Relaxed crystal structures

BaCdZnAs2 (Cmme), relaxed in r2SCAN+rVV10:
{"group": "Cmme", "cell": {"a": 5.957, "b": 13.744, "c": 5.963}, "sites": [["Ba", "4g", 0, 0.25, 0.2556], ["Zn", "4a", 0.25, 0, 0], ["Cd", "4b", 0.25, 0, 0.5], ["As", "8m", 0, 0.1179, 0.7719]]}

BaZnAs2 (Pnma), relaxed in r2SCAN+rVV10:
{"group": "Pnma", "cell": {"a": 23.137, "b": 4.081, "c": 4.222}, "sites": [["Ba", "4c", 0.1132, 0.25, 0.7031], ["Zn", "4c", 0.2501, 0.25, 0.2005], ["As", "4c", 0.0024, 0.25, 0.1869], ["As", "4c", 0.3147, 0.25, 0.7006]]}

SrZnAs2 (P21/m), relaxed in r2SCAN+rVV10:
{"group": "P2_1/m", "cell": {"a": 5.811, "b": 5.793, "c": 10.917, "beta": 88.5}, "sites": [["Sr", "2e", 0.015, 0.75, 0.232], ["Sr", "2e", 0.5111, 0.25, 0.214], ["Zn", "4f", 0.252, 0, 0.5], ["As", "4f", 0.211, 0.0344, -0.0032], ["As", "2e", 0.0065, 0.25, 0.3602], ["As", "2e", 0.507, 0.75, 0.3583]]}

Ba2MgZn3As4 (P42/mcm), relaxed in r2SCAN+rVV10:
{"group": "P4_2/mcm", "cell": {"a": 5.856, "c": 13.599}, "sites": [["Ba", "4i", 0.2533, 0.2533, 0], ["Mg", "2b", 0, 0, 0.25], ["Zn", "2d", 0.5, 0.5, 0.25], ["Zn", "4e", 0, 0.5, 0.25], ["As", "8o", 0.2544, 0.2544, 0.3629]]}

BaZn2As2 (P-3m1), relaxed in r2SCAN+rVV10:
{"group": "P-3m1", "cell": {"a": 4.255, "c": 7.559}, "sites": [["Ba", "1a", 0, 0, 0], ["Zn", "2d", "1/3", "2/3", 0.6247], ["As", "2d", "1/3", "2/3", 0.2838]]}
